Relaxed structures from a DFT study of these cases:
- a Ga dangling bond (backed by three As) with added F near the interface of Al2O3 on In0.5Ga0.5As(110)
- a Ga dangling bond (backed by three As) near the interface of Al2O3 on In0.5Ga0.5As(110)

They can include metastable forms and reference structures, such as a clean host or a free molecule. Learned potentials proposed many of the starting structures, and made any amorphous part.

A periodic cell (Al60As54FGa30H3In24O90, charge +2), relaxed in r2SCAN:
262
Lattice="11.849 0 0 0 12.4576 0 0.4713 -0.3127 30.4117" pbc="T T T"
As 1.879 4.083 0.052
As 1.918 8.113 0.082
As 2.079 0.024 0.169
As 7.477 8.191 0.21
Ga 3.164 10.227 0.245
Ga 3.446 2.221 0.391
As 7.977 4.006 0.414
Ga 9.219 1.836 0.684
Ga 3.165 6.044 0.708
Ga 8.977 6.341 0.677
Ga 9.04 9.972 0.75
As 7.871 12.221 0.828
H 8.667 12.229 2.118
In 0.423 4.06 2.276
In 0.461 8.177 2.323
In 0.519 12.325 2.296
As 4.527 10.252 2.416
In 6.386 4.073 2.503
As 10.63 6.147 2.495
In 6.211 8.248 2.474
As 10.69 10.247 2.545
As 10.733 1.936 2.587
As 4.667 2.106 2.556
As 4.71 6.108 2.6
In 5.996 12.353 2.685
As 1.855 4.088 4.523
As 1.903 8.182 4.533
As 7.841 8.22 4.55
Ga 3.234 10.266 4.528
As 1.916 12.375 4.55
Ga 3.246 2.029 4.589
Ga 9.226 1.961 4.604
As 7.895 4.067 4.634
Ga 3.284 6.112 4.615
Ga 9.249 6.147 4.579
Ga 9.223 10.284 4.584
As 7.798 12.361 4.644
In 0.299 -0.066 6.615
In 0.273 4.078 6.618
In 0.284 8.23 6.6
In 6.226 8.227 6.624
As 4.609 10.306 6.611
As 4.598 2.017 6.691
As 10.53 2 6.706
In 6.23 4.069 6.672
As 4.624 6.151 6.686
As 10.529 6.17 6.695
As 10.539 10.324 6.671
In 6.201 12.386 6.72
As 1.852 -0.064 8.732
As 1.827 4.092 8.741
Ga 3.21 6.153 8.722
As 1.84 8.242 8.709
As 7.778 8.243 8.741
Ga 3.219 10.304 8.668
Ga 9.144 10.315 8.724
As 7.772 -0.058 8.813
Ga 3.212 2.015 8.764
Ga 9.146 2.006 8.777
As 7.775 4.084 8.792
Ga 9.145 6.155 8.766
As 4.569 10.334 10.734
In 0.233 -0.043 10.809
In 0.233 4.094 10.842
As 4.55 6.173 10.793
In 6.154 8.237 10.805
In 0.23 8.258 10.793
As 10.462 10.344 10.807
In 6.142 -0.037 10.876
As 4.53 2.035 10.882
As 10.465 2.036 10.875
In 6.156 4.09 10.865
As 10.473 6.182 10.866
Ga 3.18 6.172 12.847
Ga 3.222 10.326 12.798
Ga 8.999 10.343 12.816
As 1.819 -0.074 12.898
As 1.815 4.106 12.935
Ga 9.073 6.174 12.942
As 7.679 8.241 12.927
As 1.818 8.27 12.87
As 7.669 -0.006 12.995
Ga 3.178 2.013 12.994
Ga 9.065 2.032 12.956
As 7.678 4.118 12.998
In 11.903 -0.101 14.847
As 4.611 10.417 14.819
In 12.001 8.342 14.912
As 10.301 10.312 14.859
As 10.488 2.058 14.99
In 12.073 4.117 15.027
As 4.417 6.191 14.966
As 10.462 6.204 15.004
In 6.049 8.236 15.013
As 4.481 2.026 15.143
In 6.051 4.103 15.105
In 6.265 0.014 15.272
Ga 2.634 6.47 16.681
Ga 3.08 10.361 16.709
As 1.641 -0.06 16.899
Ga 8.903 10.271 16.917
Ga 2.808 2.067 17.024
As 7.929 3.853 16.98
Ga 9.012 6.052 17.022
As 1.438 8.545 17.115
As 7.549 8.093 17.175
Ga 9.614 1.77 17.339
As 1.499 4.294 17.311
As 7.8 -0.008 17.416
H 4.059 10.523 17.936
H 7.126 4.012 18.256
O 3.551 6.652 18.347
O 10.266 10.004 18.31
O 10.823 2.849 18.463
O 3.349 1.463 18.911
O 9.927 5.57 18.872
O 10.411 0.519 19.031
Al 11.302 4.473 19.133
O 4.932 4.07 19.171
Al 10.896 11.365 19.237
Al 2.044 0.15 19.291
Al 3.742 5.293 19.426
Al 3.784 7.856 19.612
Al 6.958 8.458 19.647
O 5.084 9.038 19.611
Al 9.656 9.112 19.74
O 7.969 9.888 19.717
O 0.718 11.201 19.713
O 8.671 7.668 19.881
Al 11.113 1.846 19.988
Al 3.954 2.691 20.017
O 6.186 11.58 20.108
O 2.712 4.095 20.247
O 3.119 11.272 20.248
O 1.043 1.367 20.28
Al 8.923 6.035 20.262
Al 6.172 4.021 20.449
O 0.623 5.69 20.415
O 2.202 8.367 20.362
Al 4.777 10.623 20.375
O 5.854 2.305 20.478
Al 1.789 10.115 20.54
O 7.276 5.39 20.562
O 4.443 6.51 20.562
O 11.193 8.545 20.681
Al 6.229 0.679 20.823
O 10.862 3.608 20.756
O 9.991 10.765 20.788
Al 8.008 11.203 20.812
Al 0.694 7.392 20.911
O 7.966 0.533 21.142
O 6.617 7.959 21.428
Al 1.589 4.608 21.513
O 10.594 1.194 21.717
O 3.461 2.144 21.695
Al 5.854 6.335 21.654
Al 1.772 1.772 21.821
O 9.75 5.938 21.878
O 5.369 4.515 21.964
Al 11.079 9.956 22.006
O 5.152 0.413 22.142
O 1.085 9.981 22.16
O 4.891 10.2 22.152
Al 8.934 1.415 22.265
Al 10.13 4.207 22.255
O 7.658 10.495 22.448
O 1.063 3.194 22.544
O 8.672 3.154 22.639
Al 6.358 9.254 22.595
O 2.536 5.452 22.729
O 0.476 7.085 22.719
O 1.315 0.49 22.979
Al 4.725 1.995 23.015
Al 10.534 7.154 23.019
Al 11.367 0.416 23.105
O 5.105 6.614 23.221
O 10.317 8.88 23.204
O 10.932 11.236 23.342
Al 4.674 11.611 23.31
Al 4.231 5.041 23.378
O 8.844 0.444 23.745
O 11.047 4.374 23.731
Al 1.853 9.672 23.726
O 6.391 2.014 23.878
Al 1.862 6.626 23.931
O 2.791 8.199 23.861
Al 7.866 11.386 24.009
O 4.183 3.42 24.081
Al 7.541 3.351 24.136
O 3.086 10.927 24.149
O 4.007 0.779 24.235
O 6.013 8.758 24.235
Al 0.382 2.977 24.319
O 6.165 11.722 24.276
O 11.077 1.55 24.424
Al 2.252 0.52 24.502
Al 4.418 7.664 24.46
O 10.02 6.697 24.629
Al 10.614 10.026 24.639
O 6.845 4.779 24.698
O 3.48 6.036 24.919
O 0.597 9.66 24.94
O 1.962 2.195 24.995
O 8.752 10.253 25.013
Al 6.04 0.794 25.233
Al 9.395 1.286 25.283
Al 11.128 5.316 25.271
O 8.707 2.929 25.424
O 0.799 6.378 25.4
Al 3.622 2.711 25.594
O 11.993 3.824 25.866
Al 6.451 8.499 25.94
O 7.667 0.463 25.977
Al 3.174 10.973 26.007
O 1.881 12.188 26.027
O 7.42 7.013 26.096
Al 9.168 7.013 26.162
O 4.716 8.196 26.214
Al 6.739 5.321 26.341
O 5.054 1.825 26.38
O 10.676 10.307 26.419
O 4.775 11.259 26.404
Al 3.651 5.571 26.628
O 2.917 3.931 26.739
O 10.098 5.635 26.767
Al 0.552 9.913 26.807
Al 8.884 10.071 26.841
O 2.402 9.668 26.902
O 9.873 1.336 26.977
O 7.041 9.753 27.021
O 5.236 5.457 27.067
Al 1.242 3.632 27.235
Al 1.071 6.772 27.154
Al 8.738 3.062 27.255
O 9.361 8.34 27.301
O 2.787 6.914 27.434
O 7.562 4.354 27.588
O 12.06 8.235 27.607
Al 3.603 8.522 27.602
Al 1.639 0.312 27.785
Al 7.858 0.353 27.758
O 0.82 1.963 27.82
Al 5.664 10.65 27.761
O 3.295 0.623 28.039
O 0.65 5.21 27.959
O 8.976 11.438 28.038
O 12.274 11.435 28.005
Al 4.933 1.089 28.052
Al 10.963 1.845 28.231
O 6.216 -0.211 28.303
O 7.713 2.018 28.293
O 10.256 3.473 28.308
Al 10.757 5.16 28.334
Al 10.571 8.203 28.625
O 4.584 9.562 28.7
Al 10.646 11.45 28.793
Al 6.647 3.46 29.066
O 5.252 2.243 29.343
O 10.493 6.554 29.358
O 10.693 0.684 29.514
O 10.57 9.77 29.477
F 5.752 4.777 29.762

A periodic cell (Al60As54FGa30H3In24O90, charge +2), relaxed in r2SCAN:
262
Lattice="11.849 0 0 0 12.4576 0 0.4713 -0.3127 30.4117" pbc="T T T"
As 1.618 4.136 0.129
As 1.576 8.282 0.181
As 7.329 8.289 0.15
As 1.614 0.005 0.304
As 7.799 4.17 0.394
Ga 9.048 1.926 0.621
Ga 2.966 6.223 0.558
Ga 8.868 6.481 0.637
Ga 8.911 10.048 0.709
Ga 2.754 2.116 0.845
Ga 2.72 10.331 0.802
As 7.709 12.304 0.79
H 8.522 12.321 2.068
In 0.187 4.147 2.34
In 6.112 4.18 2.449
In 0.236 8.249 2.435
In 6.048 8.242 2.433
As 10.407 6.226 2.547
In 0.151 12.376 2.48
As 10.46 2.047 2.619
As 4.442 2.144 2.612
As 4.431 6.189 2.567
As 4.387 10.282 2.601
As 10.414 10.272 2.636
In 5.83 12.421 2.67
As 1.71 -0.042 4.613
Ga 8.985 2.032 4.637
As 1.671 4.135 4.557
As 7.64 4.123 4.596
Ga 3.108 6.163 4.639
Ga 9.018 6.195 4.617
As 1.722 8.235 4.607
As 7.612 8.256 4.569
As 7.585 -0.04 4.654
Ga 3.046 2.068 4.674
Ga 3.053 10.319 4.678
Ga 8.975 10.325 4.651
In 0.111 -0.046 6.683
As 4.425 2.044 6.739
As 10.349 2.028 6.717
In 6.054 4.1 6.69
In 11.949 4.104 6.653
As 4.442 6.172 6.717
As 10.347 6.184 6.71
In 6.047 8.239 6.671
In 11.951 8.249 6.659
As 4.45 10.33 6.712
As 10.353 10.341 6.704
In 6.028 -0.036 6.753
As 1.693 8.243 8.747
As 1.703 -0.059 8.769
As 7.64 -0.054 8.814
Ga 3.056 2.023 8.808
Ga 9.006 2.014 8.81
As 1.68 4.094 8.761
As 7.63 4.089 8.796
Ga 3.061 6.156 8.765
Ga 9.005 6.157 8.796
As 7.639 8.24 8.765
Ga 3.068 10.307 8.754
Ga 9.001 10.317 8.771
As 4.438 6.151 10.82
In 6.047 8.21 10.845
In 11.968 8.226 10.844
As 4.467 10.309 10.781
As 10.359 10.313 10.83
In 11.973 -0.074 10.862
In 6.022 -0.047 10.881
As 4.419 2.021 10.891
As 10.365 2.007 10.897
In 6.05 4.07 10.892
In 11.973 4.073 10.878
As 10.365 6.152 10.882
Ga 3.149 10.268 12.849
Ga 8.916 10.295 12.841
As 1.763 -0.117 12.914
Ga 3.114 6.116 12.893
As 1.747 8.215 12.891
As 7.61 8.19 12.946
As 7.599 -0.053 12.966
Ga 3.111 1.976 13.008
Ga 8.984 1.995 12.986
As 1.742 4.051 12.951
As 7.607 4.077 13.014
Ga 9.003 6.129 12.963
As 10.273 10.261 14.843
In 11.95 8.264 14.941
As 4.551 10.315 14.861
In 11.89 12.287 14.883
As 10.467 1.979 15.005
As 4.401 6.123 14.992
As 10.418 6.132 15.01
As 4.45 1.991 15.143
In 12.039 4.068 15.067
In 6.027 8.165 15.052
In 6.147 -0.061 15.205
In 6.046 4.042 15.154
Ga 2.643 6.43 16.707
Ga 3.009 10.282 16.743
As 1.641 -0.092 16.924
Ga 8.943 10.099 16.918
Ga 2.816 2.041 17.032
As 7.959 3.748 17.03
Ga 9.048 5.951 17.061
As 1.38 8.458 17.133
As 7.915 -0.124 17.165
As 7.573 7.978 17.195
As 1.521 4.262 17.317
Ga 9.718 1.745 17.409
H 3.99 10.373 17.973
H 7.184 3.91 18.321
O 3.598 6.652 18.346
O 10.341 9.989 18.28
O 10.906 2.853 18.484
O 3.416 1.467 18.891
O 9.988 5.545 18.876
O 10.472 0.529 18.983
O 4.998 4.085 19.146
Al 11.394 4.485 19.155
Al 10.983 11.364 19.189
Al 2.128 0.149 19.297
Al 3.818 5.306 19.438
Al 3.882 7.868 19.593
Al 7.049 8.448 19.647
O 5.191 9.045 19.577
Al 9.756 9.111 19.733
O 8.056 9.888 19.671
O 0.791 11.201 19.721
O 8.773 7.673 19.887
Al 11.211 1.846 19.994
Al 4.039 2.698 19.995
O 6.281 11.615 20.003
O 2.782 4.099 20.233
O 3.209 11.288 20.224
O 1.135 1.366 20.283
Al 9.004 6.038 20.274
O 2.3 8.379 20.336
Al 4.88 10.643 20.316
O 5.958 2.305 20.399
Al 6.255 4.024 20.414
O 0.7 5.698 20.394
O 7.356 5.397 20.547
O 4.54 6.527 20.546
Al 1.888 10.122 20.534
O 11.301 8.561 20.651
O 10.079 10.767 20.747
Al 6.329 0.689 20.781
O 10.967 3.61 20.769
Al 8.114 11.196 20.78
Al 0.791 7.401 20.897
O 8.07 0.526 21.087
O 6.707 7.955 21.414
Al 1.662 4.614 21.505
Al 5.949 6.326 21.643
O 10.694 1.164 21.673
O 3.571 2.16 21.679
Al 1.885 1.789 21.818
O 5.438 4.507 21.922
O 9.836 5.936 21.879
Al 11.188 9.966 21.975
O 5.25 0.415 22.081
O 1.194 9.982 22.15
O 4.989 10.207 22.081
Al 9.037 1.392 22.229
Al 10.214 4.205 22.265
O 7.758 10.493 22.398
O 1.152 3.201 22.535
O 8.767 3.123 22.593
Al 6.448 9.266 22.566
O 2.621 5.455 22.711
O 0.568 7.082 22.699
O 1.44 0.501 22.975
Al 4.832 1.982 23.02
Al 10.63 7.159 23.015
Al 11.494 0.42 23.068
O 5.201 6.591 23.209
O 10.419 8.889 23.165
Al 4.752 11.608 23.242
O 11.038 11.246 23.298
Al 4.308 5.037 23.354
O 8.945 0.433 23.711
O 11.142 4.397 23.735
Al 1.965 9.673 23.72
O 2.887 8.189 23.822
O 6.457 1.967 23.9
Al 1.959 6.627 23.928
Al 7.951 11.392 23.971
Al 7.625 3.286 24.095
O 4.285 3.429 24.068
O 3.219 10.887 24.142
O 4.097 0.733 24.162
O 6.104 8.759 24.195
O 6.249 11.681 24.192
Al 0.474 3.005 24.324
O 11.192 1.56 24.369
Al 4.511 7.653 24.428
Al 2.359 0.59 24.511
O 7.05 4.798 24.569
O 10.124 6.73 24.633
Al 10.711 10.039 24.6
O 3.554 6.04 24.92
O 0.691 9.684 24.911
O 2.074 2.261 24.979
O 8.857 10.261 24.957
Al 9.517 1.266 25.236
Al 5.987 0.65 25.294
O 8.834 2.902 25.346
Al 11.224 5.347 25.279
O 0.889 6.412 25.396
Al 3.706 2.834 25.62
O 12.073 3.847 25.882
Al 6.545 8.525 25.909
O 7.72 0.445 25.958
Al 3.33 11.028 25.979
O 2.062 -0.193 26.051
O 7.521 7.034 26.067
Al 6.89 5.314 26.208
Al 9.269 7.054 26.164
O 4.819 8.165 26.155
O 4.934 11.491 26.319
O 5.013 1.811 26.354
O 10.769 10.338 26.373
Al 3.771 5.624 26.666
O 2.968 4.008 26.773
O 10.188 5.667 26.772
O 2.52 9.716 26.832
Al 0.652 9.96 26.771
Al 8.975 10.114 26.791
O 10.088 1.408 26.891
O 5.375 5.308 26.912
O 7.127 9.836 26.934
Al 8.985 3.061 27.147
Al 1.173 6.833 27.143
Al 1.304 3.686 27.28
O 9.445 8.39 27.298
O 2.887 6.977 27.445
O 7.747 4.336 27.45
Al 3.736 8.571 27.545
O 12.144 8.293 27.591
Al 7.916 0.355 27.729
Al 5.753 10.752 27.71
Al 1.759 0.333 27.822
O 0.941 1.984 27.834
O 0.726 5.294 27.965
O 0.496 11.473 27.967
O 9.071 11.478 27.99
Al 4.958 1.227 28.103
Al 11.083 1.863 28.25
O 6.281 -0.104 28.314
O 3.389 0.569 28.274
O 8.014 2.016 28.25
O 10.399 3.513 28.319
Al 10.84 5.222 28.359
O 4.72 9.613 28.504
Al 10.662 8.269 28.628
Al 6.918 3.368 28.806
Al 10.719 11.494 28.787
O 5.413 2.595 29.043
O 10.495 6.62 29.366
O 10.685 0.724 29.519
O 10.578 9.828 29.504
F 4.625 5.983 29.601

A periodic cell (Al60As54FGa30H3In24O90), relaxed in r2SCAN:
262
Lattice="11.849 0 0 0 12.4576 0 0.4713 -0.3127 30.4117" pbc="T T T"
As 1.643 4.132 0.128
As 1.593 8.283 0.176
As 7.351 8.281 0.161
As 1.634 0.006 0.3
As 7.811 4.162 0.402
Ga 9.06 1.92 0.637
Ga 2.986 6.229 0.56
Ga 8.886 6.472 0.652
Ga 8.93 10.041 0.72
Ga 2.74 10.331 0.804
As 7.723 12.296 0.794
Ga 2.778 2.115 0.851
H 8.535 12.311 2.073
In 0.214 4.142 2.349
In 0.255 8.246 2.444
In 6.063 8.241 2.448
In 6.127 4.177 2.471
As 10.431 6.216 2.547
In 0.172 12.378 2.487
As 10.481 2.045 2.617
As 4.461 2.137 2.617
As 4.45 6.185 2.564
As 4.403 10.278 2.598
As 10.438 10.269 2.635
In 5.847 12.417 2.691
As 1.731 -0.044 4.617
Ga 9.004 2.036 4.644
As 1.693 4.134 4.564
As 7.662 4.122 4.604
Ga 3.127 6.168 4.645
Ga 9.037 6.2 4.627
As 1.742 8.233 4.611
As 7.634 8.255 4.573
As 7.606 -0.04 4.664
Ga 3.065 2.071 4.688
Ga 3.071 10.323 4.684
Ga 8.994 10.329 4.655
In 0.126 -0.038 6.691
As 4.446 2.043 6.747
As 10.368 2.029 6.712
In 0.117 4.109 6.666
In 6.069 4.106 6.705
As 4.461 6.171 6.715
As 10.369 6.183 6.712
In 6.061 8.246 6.681
In 0.116 8.256 6.67
As 4.468 10.331 6.712
As 10.373 10.342 6.701
In 6.048 -0.034 6.773
As 1.717 -0.044 8.776
As 7.653 -0.039 8.834
Ga 3.069 2.043 8.818
Ga 9.021 2.033 8.806
As 1.697 4.109 8.77
As 7.653 4.101 8.8
Ga 3.07 6.181 8.763
Ga 9.018 6.18 8.801
As 1.707 8.261 8.755
As 7.659 8.255 8.766
Ga 3.081 10.332 8.758
Ga 9.015 10.341 8.772
As 4.457 6.169 10.806
In 6.055 8.238 10.844
As 4.48 10.328 10.784
As 10.363 10.337 10.835
In 6.038 -0.028 10.909
In 11.976 -0.043 10.866
As 4.434 2.033 10.898
As 10.368 2.032 10.89
In 6.053 4.095 10.888
In 11.981 4.095 10.885
As 10.38 6.174 10.883
In 11.976 8.262 10.855
Ga 8.917 10.357 12.846
As 1.761 -0.083 12.925
As 1.764 4.096 12.949
Ga 3.113 6.175 12.867
As 7.617 8.233 12.947
As 1.76 8.26 12.903
Ga 3.161 10.325 12.854
As 7.591 -0.009 13.011
Ga 3.114 2.01 13.012
Ga 8.984 2.035 12.969
As 7.609 4.114 13.007
Ga 9 6.175 12.955
In 11.855 -0.11 14.867
In 11.949 8.328 14.941
As 10.266 10.293 14.856
As 4.578 10.394 14.865
As 10.454 2.049 14.977
In 12.043 4.102 15.041
As 4.382 6.167 14.978
As 10.434 6.175 14.995
In 6.007 8.218 15.039
In 6.009 4.09 15.126
As 4.456 2.003 15.151
In 6.234 -0.003 15.307
Ga 2.621 6.464 16.693
Ga 3.031 10.326 16.734
As 1.614 -0.081 16.921
Ga 8.918 10.269 16.922
Ga 2.806 2.039 17.017
As 7.922 3.839 16.986
Ga 9.017 6.03 17.007
As 1.392 8.498 17.146
As 7.571 8.067 17.172
Ga 9.598 1.772 17.309
As 1.504 4.268 17.319
As 7.81 -0.015 17.439
H 4 10.452 17.98
H 7.158 3.997 18.286
O 3.588 6.636 18.337
O 10.326 9.982 18.284
O 10.819 2.816 18.452
O 3.409 1.444 18.897
O 9.973 5.537 18.859
O 10.476 0.482 19.028
O 4.978 4.062 19.141
Al 11.346 4.434 19.088
Al 10.979 11.337 19.202
Al 2.11 0.135 19.285
Al 3.787 5.278 19.412
Al 3.861 7.84 19.591
Al 7.034 8.429 19.624
O 5.161 9.018 19.582
Al 9.735 9.093 19.721
O 8.042 9.86 19.684
O 0.788 11.175 19.728
O 8.757 7.651 19.883
Al 11.183 1.814 19.959
Al 4.026 2.675 19.994
O 6.265 11.556 20.07
O 2.77 4.072 20.235
O 3.197 11.275 20.25
O 1.12 1.354 20.275
Al 8.997 6.016 20.256
Al 4.853 10.607 20.329
O 5.943 2.29 20.407
Al 6.24 4.008 20.398
O 0.709 5.699 20.409
O 2.294 8.362 20.355
O 7.345 5.377 20.547
O 4.516 6.492 20.54
Al 1.881 10.104 20.539
O 10.968 3.596 20.739
O 11.282 8.536 20.662
Al 6.319 0.667 20.76
O 10.064 10.737 20.761
Al 8.092 11.181 20.768
Al 0.784 7.389 20.9
O 8.052 0.509 21.104
O 6.687 7.935 21.402
Al 1.647 4.601 21.493
Al 5.934 6.306 21.627
O 10.689 1.169 21.685
O 3.558 2.143 21.684
Al 1.869 1.775 21.805
O 5.43 4.485 21.919
O 9.831 5.918 21.871
Al 11.172 9.945 21.973
O 5.252 0.41 22.085
O 4.968 10.181 22.104
Al 9.03 1.378 22.224
Al 10.223 4.186 22.24
O 1.181 9.963 22.155
O 7.75 10.469 22.399
O 1.142 3.186 22.534
O 8.767 3.112 22.587
Al 6.44 9.245 22.556
O 2.606 5.434 22.714
O 0.561 7.077 22.711
O 1.433 0.488 22.971
Al 4.83 1.973 23.008
Al 10.62 7.145 23.003
Al 11.487 0.407 23.063
O 5.19 6.573 23.199
O 10.411 8.874 23.177
Al 4.754 11.601 23.241
Al 4.295 5.02 23.339
O 11.033 11.233 23.3
O 8.938 0.42 23.713
O 11.134 4.377 23.726
Al 1.96 9.662 23.718
O 2.883 8.179 23.825
O 6.457 1.966 23.9
Al 1.951 6.615 23.923
Al 7.949 11.372 23.954
Al 7.634 3.281 24.085
O 4.283 3.418 24.065
O 3.205 10.888 24.142
O 4.099 0.728 24.166
O 6.108 8.735 24.192
O 6.252 11.676 24.196
Al 0.471 2.986 24.315
O 11.192 1.54 24.375
Al 4.508 7.635 24.423
Al 2.358 0.568 24.504
O 7.06 4.79 24.57
O 10.118 6.71 24.625
Al 10.71 10.028 24.6
O 3.549 6.027 24.916
O 0.69 9.672 24.915
O 2.071 2.241 24.975
O 8.854 10.256 24.959
Al 9.515 1.252 25.233
Al 6 0.659 25.279
O 8.837 2.892 25.343
Al 11.22 5.329 25.268
O 0.884 6.396 25.394
Al 3.702 2.811 25.61
O 12.075 3.832 25.872
Al 6.542 8.509 25.907
O 7.719 0.45 25.963
Al 3.324 11.015 25.981
O 2.056 -0.205 26.052
O 7.521 7.02 26.07
Al 6.891 5.299 26.208
Al 9.27 7.038 26.157
O 4.817 8.15 26.152
O 5.02 1.802 26.349
O 4.928 11.465 26.318
O 10.767 10.325 26.373
Al 3.768 5.607 26.656
O 2.97 3.989 26.764
O 10.188 5.65 26.766
O 2.519 9.701 26.834
Al 0.651 9.946 26.771
Al 8.974 10.101 26.789
O 10.087 1.394 26.888
O 5.374 5.303 26.907
O 7.127 9.819 26.932
Al 8.986 3.045 27.144
Al 1.171 6.817 27.138
Al 1.305 3.67 27.273
O 9.446 8.375 27.29
O 2.885 6.96 27.438
O 7.746 4.319 27.45
Al 3.734 8.554 27.546
O 12.142 8.278 27.585
Al 7.918 0.344 27.731
Al 5.751 10.737 27.705
Al 1.761 0.318 27.829
O 0.941 1.97 27.829
O 0.727 5.277 27.958
O 0.497 11.456 27.965
O 9.07 11.465 27.987
Al 4.964 1.218 28.096
Al 11.083 1.848 28.247
O 6.281 -0.119 28.309
O 3.395 0.561 28.256
O 8.022 2.003 28.257
O 10.402 3.499 28.311
Al 10.841 5.207 28.354
O 4.726 9.593 28.501
Al 10.661 8.255 28.625
Al 6.931 3.354 28.819
Al 10.721 11.48 28.787
O 5.423 2.583 29.037
O 10.503 6.607 29.356
O 10.694 0.706 29.511
O 10.584 9.814 29.494
F 4.641 5.982 29.594
